Relaxed structures from a DFT study of interstitial H near the interface of pseudomorphic Al0.25Ga0.75N on GaN(0001)

They can include metastable forms and reference structures, such as a clean host or a free molecule. Learned potentials proposed many of the starting structures, and made any amorphous part.

A periodic cell (Al20Ga140HN160, net moment 1 μB), relaxed in HSE06:
321
Lattice="12.7344 0 0 0 11.0283 0 0 0 25.7721" pbc="T T T"
N 3.181 1.838 0.665
N 6.365 1.84 0.71
N 9.548 1.838 0.665
N 12.732 1.84 0.709
N 1.587 4.594 0.709
N 4.775 4.594 0.71
N 7.955 4.594 0.71
N 11.142 4.594 0.709
N 3.181 7.354 0.71
N 6.365 7.352 0.665
N 9.548 7.354 0.71
N 12.732 7.352 0.665
N 1.591 10.108 0.71
N 4.771 10.108 0.71
N 7.958 10.108 0.71
N 11.138 10.108 0.71
Ga 1.594 0.921 1.333
Ga 4.768 0.921 1.333
Ga 7.961 0.921 1.333
Ga 11.135 0.921 1.333
Ga 3.181 3.67 1.333
Ga 6.364 3.676 1.346
Ga 9.548 3.67 1.333
Ga 12.732 3.676 1.346
Ga 1.584 6.435 1.333
Ga 4.778 6.436 1.333
Ga 7.952 6.436 1.333
Ga 11.145 6.436 1.333
Ga 3.181 9.19 1.346
Ga 6.365 9.184 1.333
Ga 9.548 9.19 1.346
Ga 12.732 9.184 1.333
N 1.591 0.92 3.29
N 4.771 0.92 3.29
N 7.958 0.92 3.29
N 11.138 0.92 3.29
N 3.181 3.674 3.29
N 6.364 3.676 3.298
N 9.548 3.674 3.29
N 12.731 3.676 3.298
N 1.587 6.434 3.289
N 4.775 6.434 3.29
N 7.954 6.434 3.29
N 11.141 6.434 3.29
N 3.181 9.19 3.298
N 6.364 9.188 3.29
N 9.548 9.19 3.298
N 12.731 9.188 3.29
Ga 3.181 1.838 3.929
Ga 6.364 1.837 3.926
Ga 9.548 1.838 3.93
Ga 12.731 1.837 3.926
Ga 1.59 4.595 3.926
Ga 4.772 4.595 3.926
Ga 7.957 4.596 3.926
Ga 11.139 4.595 3.926
Ga 3.181 7.351 3.926
Ga 6.365 7.352 3.93
Ga 9.548 7.351 3.927
Ga 12.732 7.352 3.929
Ga 1.588 10.109 3.926
Ga 4.774 10.109 3.926
Ga 7.955 10.11 3.927
Ga 11.14 10.109 3.926
N 3.181 1.838 5.884
N 6.365 1.837 5.883
N 9.547 1.838 5.884
N 12.731 1.837 5.883
N 1.589 4.595 5.882
N 4.773 4.595 5.883
N 7.957 4.596 5.883
N 11.139 4.595 5.883
N 3.181 7.352 5.882
N 6.365 7.353 5.885
N 9.548 7.352 5.883
N 12.731 7.352 5.884
N 1.589 10.109 5.883
N 4.773 10.109 5.883
N 7.956 10.11 5.884
N 11.14 10.109 5.883
Ga 1.588 0.918 6.518
Ga 4.773 0.918 6.519
Ga 7.955 0.919 6.52
Ga 11.139 0.918 6.519
Ga 3.181 3.676 6.518
Ga 6.365 3.676 6.518
Ga 9.547 3.676 6.519
Ga 12.731 3.676 6.518
Ga 1.589 6.433 6.518
Ga 4.772 6.433 6.518
Ga 7.956 6.433 6.52
Ga 11.139 6.433 6.519
Ga 3.181 9.19 6.518
Ga 6.364 9.191 6.52
Ga 9.548 9.19 6.52
Ga 12.731 9.19 6.518
N 1.588 0.918 8.473
N 4.773 0.918 8.474
N 7.955 0.919 8.476
N 11.139 0.918 8.474
N 3.181 3.677 8.473
N 6.365 3.675 8.476
N 9.547 3.676 8.474
N 12.731 3.676 8.475
N 1.589 6.434 8.473
N 4.773 6.434 8.473
N 7.956 6.433 8.475
N 11.139 6.434 8.474
N 3.182 9.19 8.476
N 6.364 9.191 8.476
N 9.547 9.191 8.478
N 12.73 9.19 8.473
Ga 3.181 1.838 9.106
Ga 6.364 1.837 9.113
Ga 9.547 1.838 9.11
Ga 12.73 1.836 9.108
Ga 1.59 4.596 9.108
Ga 4.773 4.597 9.108
Ga 7.957 4.596 9.112
Ga 11.137 4.596 9.108
Ga 3.181 7.351 9.111
Ga 6.364 7.353 9.11
Ga 9.548 7.351 9.112
Ga 12.731 7.352 9.109
Ga 1.588 10.107 9.108
Ga 4.773 10.11 9.113
Ga 7.955 10.11 9.113
Ga 11.14 10.11 9.112
N 3.18 1.838 11.058
N 6.363 1.835 11.07
N 9.547 1.838 11.064
N 12.73 1.835 11.064
N 1.591 4.597 11.064
N 4.775 4.599 11.062
N 7.959 4.597 11.069
N 11.133 4.598 11.063
N 3.181 7.348 11.069
N 6.365 7.354 11.064
N 9.547 7.351 11.069
N 12.731 7.351 11.063
N 1.586 10.104 11.063
N 4.774 10.112 11.07
N 7.954 10.112 11.07
N 11.142 10.111 11.069
Ga 1.59 0.915 11.694
Ga 4.767 0.922 11.71
Ga 7.957 0.921 11.708
Ga 11.138 0.92 11.707
Ga 3.185 3.676 11.694
Ga 6.365 3.677 11.695
Ga 9.547 3.674 11.707
Ga 12.728 3.678 11.685
Ga 1.587 6.433 11.707
Ga 4.776 6.435 11.706
Ga 7.954 6.435 11.707
Ga 11.141 6.434 11.707
Ga 3.181 9.189 11.695
Ga 6.364 9.19 11.708
Ga 9.547 9.191 11.697
Ga 12.731 9.186 11.706
N 1.617 0.91 13.647
N 3.202 3.655 13.646
N 6.368 3.676 13.644
N 12.715 3.685 13.627
N 3.182 9.186 13.645
N 9.547 9.192 13.645
N 4.735 0.941 13.672
N 7.984 0.937 13.669
N 11.109 0.937 13.669
N 9.545 3.641 13.668
N 1.559 6.449 13.669
N 4.806 6.454 13.668
N 7.926 6.452 13.669
N 11.167 6.452 13.668
N 6.364 9.159 13.67
N 12.729 9.151 13.668
Ga 0.003 1.842 14.279
Al 3.164 1.848 14.271
Ga 6.36 1.84 14.285
Al 9.547 1.838 14.271
Ga 1.588 4.587 14.279
Ga 4.782 4.599 14.282
Ga 7.955 4.595 14.285
Ga 11.136 4.597 14.282
Al 12.73 7.349 14.271
Ga 3.182 7.351 14.285
Al 6.366 7.355 14.271
Ga 9.547 7.356 14.285
Ga 1.59 10.098 14.282
Ga 4.769 10.112 14.285
Ga 7.957 10.11 14.286
Ga 11.138 10.108 14.285
H 1.627 2.735 15.17
N 3.197 1.829 16.188
N 9.546 1.838 16.167
N 6.368 1.873 16.243
N 4.806 4.578 16.242
N 7.927 4.577 16.243
N 11.17 4.577 16.241
N 3.184 7.39 16.243
N 6.366 7.351 16.167
N 9.548 7.385 16.243
N 12.73 7.355 16.168
N 1.62 10.089 16.242
N 4.746 10.089 16.243
N 7.987 10.091 16.243
N 11.107 10.088 16.243
N 12.717 1.862 16.259
N 1.56 4.596 16.259
Ga 7.964 0.922 16.847
Al 6.366 3.676 16.843
Ga 9.548 3.667 16.846
Al 12.729 3.678 16.848
Ga 4.781 6.438 16.846
Ga 7.95 6.436 16.846
Ga 11.147 6.437 16.846
Al 3.183 9.191 16.843
Ga 6.367 9.179 16.846
Al 9.547 9.187 16.842
Ga 12.729 9.183 16.846
Ga 1.595 0.914 16.857
Ga 4.782 0.914 16.855
Ga 11.119 0.915 16.853
Ga 3.188 3.673 16.857
Ga 1.583 6.453 16.853
N 6.365 3.675 18.736
N 12.731 3.676 18.739
N 3.182 9.191 18.736
N 9.548 9.189 18.735
N 1.622 0.936 18.81
N 4.744 0.935 18.811
N 7.989 0.937 18.805
N 11.104 0.935 18.809
N 3.183 3.639 18.81
N 9.549 3.638 18.804
N 1.557 6.456 18.809
N 4.806 6.452 18.804
N 7.924 6.451 18.804
N 11.173 6.451 18.804
N 6.365 9.151 18.804
N 12.731 9.153 18.805
Al 3.183 1.837 19.409
Ga 6.367 1.846 19.412
Al 9.547 1.838 19.41
Ga 12.73 1.845 19.409
Ga 1.582 4.593 19.409
Ga 4.782 4.592 19.411
Ga 7.95 4.591 19.408
Ga 11.146 4.591 19.41
Ga 3.183 7.361 19.411
Al 6.366 7.351 19.407
Ga 9.548 7.359 19.408
Al 12.731 7.353 19.409
Ga 1.596 10.103 19.411
Ga 4.768 10.103 19.411
Ga 7.963 10.104 19.409
Ga 11.132 10.103 19.411
N 3.182 1.837 21.298
N 9.548 1.838 21.299
N 6.365 7.352 21.297
N 12.731 7.352 21.299
N 6.366 1.875 21.369
N 12.732 1.875 21.367
N 1.557 4.576 21.367
N 4.806 4.576 21.368
N 7.924 4.576 21.366
N 11.172 4.576 21.367
N 3.182 7.389 21.368
N 9.548 7.389 21.366
N 1.622 10.089 21.369
N 4.741 10.089 21.369
N 7.989 10.09 21.367
N 11.108 10.089 21.368
Ga 1.597 0.923 21.97
Ga 4.766 0.923 21.971
Ga 7.964 0.923 21.971
Ga 11.132 0.923 21.97
Ga 3.181 3.667 21.97
Al 6.365 3.676 21.972
Ga 9.548 3.667 21.971
Al 12.732 3.676 21.971
Ga 1.582 6.437 21.97
Ga 4.781 6.437 21.971
Ga 7.949 6.437 21.97
Ga 11.147 6.437 21.971
Al 3.181 9.19 21.973
Ga 6.365 9.181 21.971
Al 9.548 9.189 21.972
Ga 12.732 9.181 21.972
N 1.623 0.938 23.927
N 4.739 0.938 23.927
N 7.991 0.938 23.927
N 11.106 0.938 23.927
N 3.181 3.636 23.927
N 9.548 3.636 23.927
N 6.365 3.676 23.865
N 12.732 3.676 23.864
N 1.555 6.452 23.927
N 4.807 6.453 23.927
N 7.922 6.452 23.927
N 11.174 6.452 23.927
N 3.181 9.19 23.866
N 6.365 9.15 23.927
N 9.548 9.19 23.865
N 12.732 9.15 23.928
Al 3.181 1.838 24.538
Ga 6.365 1.843 24.529
Al 9.548 1.838 24.538
Ga 12.732 1.843 24.529
Ga 1.585 4.592 24.528
Ga 4.777 4.592 24.529
Ga 7.952 4.592 24.529
Ga 11.144 4.592 24.529
Ga 3.181 7.357 24.529
Al 6.365 7.352 24.538
Ga 9.548 7.357 24.529
Al 12.732 7.352 24.538
Ga 1.594 10.106 24.529
Ga 4.769 10.106 24.529
Ga 7.961 10.106 24.529
Ga 11.135 10.106 24.529

A periodic cell (Al20Ga140HN160, charge -1), relaxed in HSE06:
321
Lattice="12.7344 0 0 0 11.0283 0 0 0 25.7721" pbc="T T T"
N 0.002 1.844 0.708
N 3.186 1.842 0.666
N 6.369 1.844 0.711
N 9.553 1.842 0.666
N 1.592 4.598 0.71
N 4.78 4.598 0.711
N 7.959 4.598 0.711
N 11.146 4.598 0.71
N 0.002 7.356 0.666
N 3.186 7.358 0.71
N 6.369 7.356 0.667
N 9.552 7.358 0.71
N 1.596 10.112 0.709
N 4.776 10.112 0.711
N 7.963 10.112 0.71
N 11.143 10.112 0.709
Ga 1.598 0.925 1.332
Ga 4.772 0.925 1.333
Ga 7.966 0.925 1.333
Ga 11.14 0.925 1.332
Ga 0.002 3.679 1.345
Ga 3.186 3.674 1.333
Ga 6.369 3.68 1.347
Ga 9.552 3.674 1.333
Ga 1.589 6.44 1.333
Ga 4.782 6.44 1.334
Ga 7.956 6.44 1.334
Ga 11.149 6.44 1.333
Ga 0.002 9.189 1.332
Ga 3.185 9.194 1.346
Ga 6.369 9.188 1.334
Ga 9.553 9.194 1.346
N 1.596 0.924 3.288
N 4.776 0.923 3.289
N 7.962 0.923 3.289
N 11.142 0.924 3.288
N 0.002 3.68 3.295
N 3.186 3.678 3.289
N 6.369 3.68 3.298
N 9.552 3.678 3.289
N 1.592 6.438 3.288
N 4.78 6.438 3.29
N 7.958 6.438 3.29
N 11.146 6.438 3.288
N 0.002 9.191 3.288
N 3.186 9.194 3.297
N 6.369 9.191 3.289
N 9.552 9.194 3.297
Ga 0.002 1.841 3.926
Ga 3.186 1.842 3.931
Ga 6.369 1.841 3.929
Ga 9.552 1.842 3.931
Ga 1.595 4.599 3.927
Ga 4.777 4.6 3.93
Ga 7.961 4.6 3.93
Ga 11.144 4.599 3.927
Ga 0.002 7.355 3.931
Ga 3.186 7.355 3.929
Ga 6.369 7.356 3.935
Ga 9.552 7.355 3.929
Ga 1.593 10.113 3.927
Ga 4.779 10.113 3.929
Ga 7.96 10.113 3.929
Ga 11.145 10.113 3.927
N 0.002 1.842 5.878
N 3.187 1.843 5.882
N 6.369 1.843 5.881
N 9.551 1.843 5.882
N 1.594 4.599 5.879
N 4.778 4.601 5.883
N 7.96 4.601 5.883
N 11.144 4.599 5.879
N 0.002 7.353 5.883
N 3.186 7.355 5.881
N 6.369 7.357 5.887
N 9.552 7.355 5.881
N 1.594 10.112 5.879
N 4.779 10.112 5.881
N 7.96 10.112 5.881
N 11.144 10.112 5.879
Ga 1.593 0.922 6.519
Ga 4.779 0.921 6.522
Ga 7.959 0.921 6.522
Ga 11.144 0.922 6.519
Ga 0.002 3.681 6.521
Ga 3.185 3.682 6.522
Ga 6.369 3.681 6.525
Ga 9.552 3.682 6.522
Ga 1.596 6.435 6.523
Ga 4.777 6.438 6.528
Ga 7.961 6.438 6.528
Ga 11.142 6.435 6.523
Ga 0.002 9.193 6.52
Ga 3.186 9.193 6.523
Ga 6.369 9.195 6.529
Ga 9.552 9.193 6.523
N 1.596 0.923 8.466
N 4.781 0.92 8.471
N 7.957 0.92 8.471
N 11.142 0.923 8.466
N 0.002 3.681 8.471
N 3.186 3.685 8.471
N 6.369 3.681 8.479
N 9.551 3.685 8.471
N 1.598 6.433 8.472
N 4.777 6.439 8.48
N 7.961 6.44 8.48
N 11.139 6.433 8.472
N 0.002 9.19 8.467
N 3.188 9.192 8.474
N 6.369 9.196 8.48
N 9.55 9.192 8.474
Ga 0.002 1.841 9.11
Ga 3.191 1.844 9.104
Ga 6.369 1.84 9.12
Ga 9.547 1.844 9.104
Ga 1.593 4.596 9.123
Ga 4.776 4.602 9.121
Ga 7.962 4.602 9.121
Ga 11.145 4.596 9.123
Ga 0.002 7.348 9.106
Ga 3.183 7.357 9.126
Ga 6.369 7.358 9.122
Ga 9.555 7.357 9.126
Ga 1.593 10.112 9.111
Ga 4.776 10.113 9.126
Ga 7.962 10.113 9.126
Ga 11.145 10.112 9.111
N 3.201 1.851 11.042
N 9.537 1.851 11.042
N 0.002 7.333 11.043
N 0.002 1.835 11.051
N 6.369 1.843 11.071
N 1.594 4.59 11.075
N 4.776 4.608 11.074
N 7.962 4.607 11.074
N 11.144 4.59 11.075
N 3.181 7.357 11.079
N 6.369 7.361 11.072
N 9.557 7.357 11.079
N 1.59 10.113 11.053
N 4.775 10.114 11.079
N 7.963 10.114 11.079
N 11.148 10.113 11.053
Ga 1.608 0.93 11.691
Ga 4.774 0.926 11.715
Ga 7.963 0.927 11.715
Ga 11.13 0.93 11.691
Ga 0.002 3.658 11.726
Ga 3.187 3.676 11.715
Ga 6.369 3.684 11.705
Ga 9.55 3.676 11.715
Ga 1.588 6.429 11.718
Ga 4.776 6.446 11.721
Ga 7.962 6.446 11.721
Ga 11.149 6.429 11.718
Ga 0.002 9.173 11.691
Ga 3.169 9.202 11.727
Ga 6.369 9.197 11.723
Ga 9.569 9.202 11.728
N 1.699 0.981 13.605
N 11.039 0.981 13.605
N 0.002 9.067 13.606
N 4.762 0.944 13.673
N 7.975 0.944 13.673
N 0.001 3.634 13.669
N 3.201 3.656 13.673
N 6.369 3.689 13.652
N 9.536 3.656 13.673
N 1.569 6.426 13.676
N 11.169 6.426 13.676
N 4.806 6.468 13.679
N 7.932 6.468 13.679
N 3.152 9.212 13.669
N 6.369 9.168 13.681
N 9.585 9.212 13.669
Ga 0.002 1.718 14.324
Ga 6.369 1.847 14.292
Al 3.203 1.85 14.264
Al 9.535 1.85 14.264
Ga 1.583 4.569 14.292
Ga 4.779 4.612 14.291
Ga 7.958 4.612 14.291
Ga 11.154 4.569 14.292
Al 0.002 7.327 14.264
Ga 3.17 7.375 14.291
Al 6.369 7.367 14.28
Ga 9.568 7.375 14.291
Ga 4.755 10.113 14.291
Ga 7.983 10.113 14.291
Ga 1.49 10.17 14.324
Ga 11.248 10.17 14.324
H 0.002 0.001 14.946
N 3.184 1.841 16.169
N 9.553 1.841 16.169
N 0.002 7.358 16.17
N 6.369 7.355 16.178
N 0.002 1.921 16.306
N 6.369 1.877 16.253
N 1.567 4.588 16.256
N 4.809 4.579 16.252
N 7.929 4.579 16.251
N 11.171 4.589 16.256
N 3.193 7.386 16.254
N 9.545 7.386 16.254
N 1.662 10.073 16.306
N 4.753 10.095 16.254
N 7.984 10.095 16.254
N 11.075 10.073 16.306
Ga 1.589 0.92 16.849
Ga 4.766 0.926 16.847
Ga 7.972 0.926 16.847
Ga 11.148 0.92 16.849
Ga 3.182 3.668 16.847
Al 6.369 3.678 16.845
Ga 9.556 3.668 16.847
Ga 1.587 6.448 16.846
Ga 4.785 6.437 16.849
Ga 7.953 6.437 16.849
Ga 11.15 6.448 16.846
Ga 0.001 9.198 16.848
Ga 6.369 9.188 16.849
Al 0.002 3.701 16.862
Al 3.203 9.184 16.861
Al 9.534 9.184 16.861
N 6.369 3.678 18.742
N 1.628 0.943 18.819
N 4.745 0.941 18.812
N 7.993 0.941 18.812
N 11.109 0.943 18.819
N 3.186 3.642 18.812
N 9.552 3.642 18.812
N 0.002 3.694 18.76
N 1.563 6.459 18.813
N 4.812 6.452 18.813
N 7.926 6.452 18.813
N 11.175 6.459 18.813
N 0.002 9.155 18.82
N 3.198 9.187 18.759
N 6.369 9.155 18.814
N 9.54 9.187 18.759
Al 3.185 1.841 19.409
Ga 6.369 1.848 19.407
Al 9.553 1.841 19.409
Ga 0.002 1.853 19.403
Ga 1.59 4.6 19.413
Ga 4.784 4.593 19.408
Ga 7.954 4.593 19.408
Ga 11.148 4.6 19.413
Al 0.002 7.358 19.41
Ga 3.188 7.36 19.414
Al 6.369 7.355 19.41
Ga 9.55 7.36 19.414
Ga 1.603 10.108 19.403
Ga 4.774 10.109 19.414
Ga 7.963 10.11 19.414
Ga 11.135 10.107 19.403
N 3.187 1.843 21.304
N 9.551 1.843 21.304
N 0.002 7.354 21.304
N 6.369 7.356 21.303
N 0.002 1.88 21.372
N 6.369 1.879 21.371
N 1.564 4.581 21.376
N 4.81 4.58 21.372
N 7.928 4.579 21.372
N 11.174 4.581 21.376
N 3.187 7.391 21.377
N 9.551 7.391 21.377
N 1.627 10.094 21.372
N 4.747 10.095 21.377
N 7.991 10.095 21.377
N 11.111 10.093 21.372
Ga 1.6 0.927 21.965
Ga 4.77 0.928 21.971
Ga 7.968 0.928 21.971
Ga 11.138 0.926 21.965
Al 0.002 3.68 21.97
Ga 3.186 3.671 21.971
Al 6.369 3.679 21.971
Ga 9.552 3.671 21.971
Ga 1.586 6.441 21.972
Ga 4.785 6.44 21.971
Ga 7.953 6.44 21.971
Ga 11.152 6.441 21.972
Ga 0.002 9.186 21.966
Al 3.185 9.194 21.971
Ga 6.369 9.185 21.973
Al 9.552 9.194 21.971
N 1.628 0.943 23.928
N 4.743 0.943 23.931
N 7.995 0.943 23.931
N 11.11 0.943 23.928
N 3.186 3.64 23.93
N 9.552 3.64 23.93
N 0.002 3.68 23.866
N 6.369 3.68 23.867
N 1.559 6.457 23.931
N 4.812 6.456 23.931
N 7.926 6.456 23.931
N 11.179 6.457 23.932
N 0.002 9.154 23.928
N 3.186 9.194 23.867
N 6.369 9.153 23.932
N 9.552 9.194 23.867
Ga 0.002 1.846 24.526
Al 3.185 1.841 24.537
Ga 6.369 1.847 24.529
Al 9.553 1.841 24.537
Ga 1.589 4.596 24.528
Ga 4.782 4.596 24.529
Ga 7.956 4.596 24.529
Ga 11.149 4.596 24.528
Al 0.002 7.357 24.538
Ga 3.186 7.361 24.528
Al 6.369 7.355 24.539
Ga 9.552 7.361 24.528
Ga 1.598 10.111 24.526
Ga 4.773 10.11 24.528
Ga 7.965 10.111 24.528
Ga 11.14 10.111 24.526

A periodic cell (Al20Ga140HN160, charge -1), relaxed in HSE06:
321
Lattice="12.7344 0 0 0 11.0283 0 0 0 25.7721" pbc="T T T"
N 3.181 1.838 0.664
N 6.365 1.84 0.709
N 9.548 1.838 0.665
N 12.732 1.84 0.708
N 1.587 4.593 0.707
N 4.775 4.594 0.709
N 7.955 4.594 0.71
N 11.142 4.594 0.709
N 3.181 7.354 0.709
N 6.365 7.352 0.665
N 9.548 7.354 0.71
N 12.732 7.352 0.664
N 1.591 10.108 0.709
N 4.771 10.108 0.709
N 7.958 10.108 0.71
N 11.138 10.108 0.709
Ga 1.594 0.922 1.331
Ga 4.768 0.921 1.331
Ga 7.961 0.921 1.332
Ga 11.135 0.921 1.331
Ga 3.181 3.67 1.331
Ga 6.365 3.676 1.345
Ga 9.548 3.67 1.332
Ga 12.732 3.676 1.344
Ga 1.584 6.435 1.33
Ga 4.778 6.436 1.332
Ga 7.952 6.436 1.333
Ga 11.144 6.436 1.332
Ga 3.181 9.19 1.344
Ga 6.365 9.184 1.333
Ga 9.548 9.19 1.346
Ga 12.732 9.184 1.331
N 1.591 0.919 3.287
N 4.771 0.92 3.287
N 7.958 0.919 3.288
N 11.137 0.919 3.287
N 3.181 3.674 3.287
N 6.365 3.676 3.296
N 9.547 3.673 3.288
N 12.731 3.676 3.295
N 1.587 6.434 3.286
N 4.775 6.434 3.288
N 7.954 6.434 3.289
N 11.141 6.434 3.288
N 3.181 9.19 3.295
N 6.365 9.188 3.289
N 9.547 9.19 3.297
N 12.731 9.188 3.287
Ga 3.181 1.837 3.929
Ga 6.365 1.836 3.927
Ga 9.547 1.837 3.931
Ga 12.731 1.836 3.926
Ga 1.59 4.595 3.925
Ga 4.772 4.596 3.926
Ga 7.957 4.596 3.928
Ga 11.138 4.596 3.927
Ga 3.181 7.351 3.925
Ga 6.365 7.353 3.932
Ga 9.548 7.352 3.929
Ga 12.732 7.352 3.928
Ga 1.588 10.109 3.927
Ga 4.774 10.109 3.927
Ga 7.955 10.11 3.93
Ga 11.14 10.109 3.927
N 3.182 1.837 5.88
N 6.365 1.837 5.88
N 9.547 1.837 5.882
N 12.73 1.836 5.878
N 1.589 4.595 5.877
N 4.774 4.596 5.879
N 7.957 4.596 5.88
N 11.138 4.596 5.879
N 3.181 7.351 5.877
N 6.366 7.354 5.883
N 9.547 7.353 5.882
N 12.731 7.351 5.879
N 1.589 10.107 5.88
N 4.774 10.109 5.88
N 7.956 10.11 5.884
N 11.139 10.109 5.88
Ga 1.588 0.917 6.518
Ga 4.774 0.918 6.521
Ga 7.955 0.92 6.527
Ga 11.139 0.918 6.522
Ga 3.181 3.676 6.518
Ga 6.366 3.674 6.521
Ga 9.547 3.675 6.521
Ga 12.731 3.676 6.518
Ga 1.589 6.434 6.519
Ga 4.772 6.435 6.52
Ga 7.956 6.434 6.524
Ga 11.139 6.434 6.521
Ga 3.183 9.188 6.521
Ga 6.364 9.192 6.527
Ga 9.548 9.191 6.526
Ga 12.729 9.189 6.521
N 1.588 0.914 8.465
N 4.774 0.918 8.47
N 7.955 0.92 8.479
N 11.137 0.917 8.47
N 3.183 3.678 8.465
N 6.368 3.673 8.472
N 9.545 3.674 8.47
N 12.729 3.676 8.467
N 1.589 6.435 8.467
N 4.774 6.438 8.469
N 7.956 6.434 8.476
N 11.138 6.436 8.47
N 3.185 9.187 8.472
N 6.364 9.194 8.478
N 9.547 9.193 8.48
N 12.726 9.186 8.47
Ga 3.181 1.837 9.107
Ga 6.361 1.836 9.125
Ga 9.549 1.837 9.122
Ga 12.73 1.835 9.109
Ga 1.59 4.596 9.108
Ga 4.778 4.599 9.104
Ga 7.957 4.596 9.118
Ga 11.134 4.598 9.107
Ga 3.179 7.348 9.121
Ga 12.733 7.349 9.118
Ga 6.364 7.355 9.117
Ga 9.548 7.353 9.12
Ga 1.587 10.101 9.106
Ga 4.771 10.113 9.125
Ga 7.954 10.112 9.123
Ga 11.142 10.112 9.123
N 3.176 1.839 11.045
N 1.592 4.594 11.05
N 4.789 4.607 11.044
N 11.124 4.603 11.049
N 1.586 10.086 11.046
N 6.357 1.834 11.078
N 9.55 1.837 11.071
N 12.731 1.833 11.051
N 7.96 4.6 11.07
N -0.001 7.342 11.066
N 3.179 7.34 11.072
N 6.366 7.361 11.067
N 9.547 7.356 11.072
N 4.77 10.117 11.078
N 7.953 10.116 11.075
N 11.145 10.114 11.076
Ga 1.59 0.899 11.685
Ga 4.748 0.932 11.743
Ga 7.955 0.926 11.722
Ga 11.151 0.927 11.737
Ga 3.196 3.682 11.684
Ga 6.365 3.678 11.702
Ga 9.549 3.675 11.714
Ga 12.722 3.68 11.677
Ga 1.587 6.415 11.735
Ga 4.777 6.435 11.713
Ga 7.954 6.439 11.715
Ga 11.14 6.433 11.713
Ga 3.178 9.182 11.705
Ga 6.36 9.197 11.72
Ga 9.55 9.197 11.707
Ga 12.733 9.178 11.715
N 1.613 0.838 13.601
N 3.26 3.691 13.6
N 6.382 3.679 13.647
N 12.669 3.71 13.588
N 3.188 9.163 13.649
N 7.981 0.945 13.679
N 4.694 0.964 13.697
N 11.133 0.951 13.689
N 9.537 3.643 13.672
N 1.558 6.414 13.688
N 4.818 6.464 13.67
N 7.926 6.459 13.674
N 11.157 6.458 13.672
N 12.722 9.129 13.672
N 6.36 9.172 13.678
N 9.548 9.202 13.653
Ga 6.336 1.841 14.29
Al 9.561 1.838 14.276
Ga 0.102 1.89 14.319
Al 3.042 1.915 14.324
Ga 1.595 4.474 14.319
Ga 4.796 4.606 14.275
Ga 7.957 4.596 14.29
Ga 11.129 4.599 14.277
Al 0.003 7.328 14.277
Ga 3.174 7.328 14.289
Al 6.365 7.367 14.276
Ga 9.549 7.365 14.289
Ga 1.589 10.076 14.274
Ga 4.751 10.132 14.29
Ga 7.957 10.119 14.291
Ga 11.15 10.124 14.288
H 1.62 2.737 14.946
N 3.227 1.811 16.239
N 9.543 1.837 16.176
N 4.804 4.577 16.244
N 11.173 4.575 16.245
N 6.368 7.35 16.174
N 9.548 7.384 16.25
N 12.729 7.358 16.177
N 1.62 10.092 16.244
N 12.695 1.85 16.301
N 6.373 1.873 16.253
N 1.56 4.62 16.301
N 7.928 4.577 16.25
N 3.187 7.393 16.252
N 4.751 10.085 16.253
N 7.988 10.091 16.252
N 11.104 10.085 16.251
Ga 7.965 0.925 16.847
Al 0.006 3.67 16.849
Al 6.363 3.674 16.842
Ga 9.553 3.666 16.845
Ga 4.778 6.434 16.845
Ga 7.95 6.434 16.846
Ga 11.152 6.434 16.845
Al 3.183 9.195 16.842
Ga 6.366 9.178 16.846
Al 9.548 9.186 16.844
Ga 12.732 9.187 16.844
Ga 1.597 0.932 16.851
Ga 4.787 0.911 16.866
Ga 11.118 0.912 16.859
Ga 3.173 3.662 16.851
Ga 1.584 6.455 16.86
N 6.366 3.675 18.741
N 3.184 9.192 18.742
N 9.547 9.187 18.741
N 1.622 0.934 18.82
N 4.754 0.93 18.831
N 7.99 0.936 18.812
N 11.098 0.93 18.826
N 3.184 3.64 18.82
N 9.549 3.637 18.81
N 12.73 3.677 18.75
N 7.925 6.449 18.809
N 1.558 6.464 18.827
N 4.807 6.452 18.81
N 11.173 6.451 18.81
N 6.367 9.149 18.811
N 12.73 9.154 18.811
Al 3.185 1.835 19.405
Ga 6.369 1.845 19.414
Al 9.547 1.837 19.412
Ga 12.729 1.842 19.404
Ga 1.584 4.595 19.404
Ga 4.78 4.591 19.408
Ga 7.951 4.589 19.406
Ga 11.147 4.59 19.408
Al 6.366 7.35 19.407
Ga 3.184 7.363 19.41
Ga 9.549 7.357 19.407
Al 12.731 7.356 19.411
Ga 1.596 10.105 19.408
Ga 4.77 10.101 19.413
Ga 7.964 10.104 19.407
Ga 11.132 10.102 19.412
N 3.183 1.837 21.302
N 9.547 1.839 21.306
N 6.366 7.351 21.301
N 12.73 7.353 21.305
N 6.368 1.876 21.376
N 12.731 1.874 21.371
N 1.557 4.577 21.371
N 4.808 4.577 21.372
N 7.925 4.576 21.37
N 11.171 4.577 21.372
N 3.184 7.39 21.374
N 9.548 7.389 21.37
N 1.622 10.088 21.373
N 4.742 10.087 21.376
N 7.989 10.09 21.371
N 11.107 10.088 21.375
Ga 1.597 0.923 21.965
Ga 4.766 0.923 21.967
Ga 7.964 0.922 21.971
Ga 11.133 0.923 21.967
Ga 3.181 3.667 21.965
Al 6.366 3.676 21.972
Ga 9.548 3.668 21.97
Al 12.732 3.675 21.968
Ga 1.582 6.437 21.966
Ga 4.781 6.437 21.969
Ga 7.949 6.436 21.968
Ga 11.147 6.437 21.969
Al 3.181 9.189 21.973
Ga 6.366 9.18 21.97
Al 9.548 9.189 21.971
Ga 12.732 9.182 21.971
N 1.624 0.939 23.927
N 4.739 0.938 23.928
N 7.991 0.938 23.931
N 11.105 0.938 23.928
N 3.181 3.636 23.927
N 9.548 3.636 23.93
N 6.365 3.676 23.867
N 12.731 3.676 23.865
N 1.555 6.453 23.928
N 4.808 6.453 23.929
N 7.922 6.452 23.928
N 11.174 6.453 23.929
N 6.365 9.149 23.93
N 3.181 9.19 23.868
N 9.548 9.189 23.867
N 12.732 9.15 23.93
Al 3.181 1.838 24.535
Ga 6.365 1.842 24.527
Al 9.549 1.838 24.537
Ga 12.732 1.842 24.525
Ga 1.585 4.592 24.525
Ga 4.777 4.592 24.526
Ga 7.952 4.593 24.528
Ga 11.145 4.592 24.526
Ga 3.181 7.356 24.527
Al 6.365 7.351 24.537
Ga 9.548 7.356 24.528
Al 12.732 7.352 24.536
Ga 1.593 10.107 24.527
Ga 4.769 10.106 24.527
Ga 7.961 10.106 24.528
Ga 11.135 10.107 24.527
